Relaxed point defects in BaNi12B6 (R-3m)

Each is one defect in a periodic cell, named by the atoms that it adds and removes. Nearby atoms may have rearranged, and its site needn't be the most stable one. Unless it was free, the lattice is the bulk crystal's, which may come from another functional.

One interstitial Si atom (B24Ba4Ni48Si), relaxed in r2SCAN with the lattice free:
77
Lattice="-4.8176 8.4047 -0.0173 -14.5051 8.3746 -0.0346 24.193 -13.9679 9.9447" pbc="T T T"
Ba -4.81 8.399 0.006
B -7.673 6.755 0.23
B -14.505 11.67 0.212
Ni -15.868 13.205 0.243
B -16.503 15.15 0.188
Ni -9.683 7.168 0.26
Ni -13.148 13.213 0.255
Ni -1.807 2.532 1.204
Ni -6.126 5.604 1.184
Ni -3.551 5.59 1.195
Ni -11.435 8.683 1.178
Ni -7.914 8.702 1.187
Ni -12.735 10.907 1.167
Ni -0.012 4.045 2.128
Ni -8.327 6.391 2.111
Ni -1.348 6.401 2.113
B -12.514 12.847 2.149
B -2.007 4.454 2.175
B -9.679 7.914 2.158
Ba -9.683 11.212 2.424
B 1.981 1.158 2.687
Ni -0.035 1.571 2.722
B -4.831 6.109 2.669
Ni -6.196 7.648 2.705
Ni -3.458 7.619 2.71
B -6.86 9.583 2.679
Ni 1.705 3.054 3.625
Ni -6.611 5.399 3.608
Ni 3.541 -0.012 3.684
Ni -1.777 3.104 3.674
Ni -3.038 5.343 3.667
Ni -8.395 8.39 3.657
Ni 1.292 0.752 4.58
B -0.038 2.313 4.647
Ni -4.824 6.908 4.563
B -2.824 7.252 4.645
Ni -6.176 9.188 4.573
B 7.665 -1.095 4.664
Ba -0.057 5.655 4.891
Ni 9.728 -3.829 5.244
B 4.834 0.421 5.191
Ni 3.362 1.893 5.226
Ni 6.261 2.007 5.207
B -2.766 4.006 5.174
Si 2.674 4.078 5.315
B 4.789 2.857 6.072
Ni 13.205 -5.569 6.19
Ni 11.474 -2.452 6.188
Ni 7.964 -2.344 6.22
Ni 3.042 -0.308 6.171
Ni 6.606 -0.248 6.173
Ni 1.193 2.678 6.203
Ni 11.06 -4.754 7.126
Ni 4.829 1.202 7.109
B 9.692 -3.163 7.19
B 2.766 1.591 7.173
B 6.886 1.646 7.162
Ni 3.515 3.593 7.308
Ba 9.684 0.031 7.443
Ni 1.399 4.814 7.624
B 14.498 -5.088 7.699
Ni 13.169 -3.549 7.729
B 6.837 -1.608 7.681
B 12.522 -1.608 7.69
Ni 4.84 -1.227 7.711
Ni 6.624 0.304 8.646
Ni 17.564 -8.099 8.681
Ni 12.735 -5.86 8.663
Ni 16.27 -5.873 8.694
Ni 8.403 -2.75 8.677
Ni 10.977 -2.758 8.664
Ni 20.693 -10.402 9.587
Ni 14.537 -4.316 9.57
B 12.526 -3.928 9.633
B 16.555 -3.936 9.604
Ni 13.178 -1.986 9.587
B 19.351 -8.856 9.65
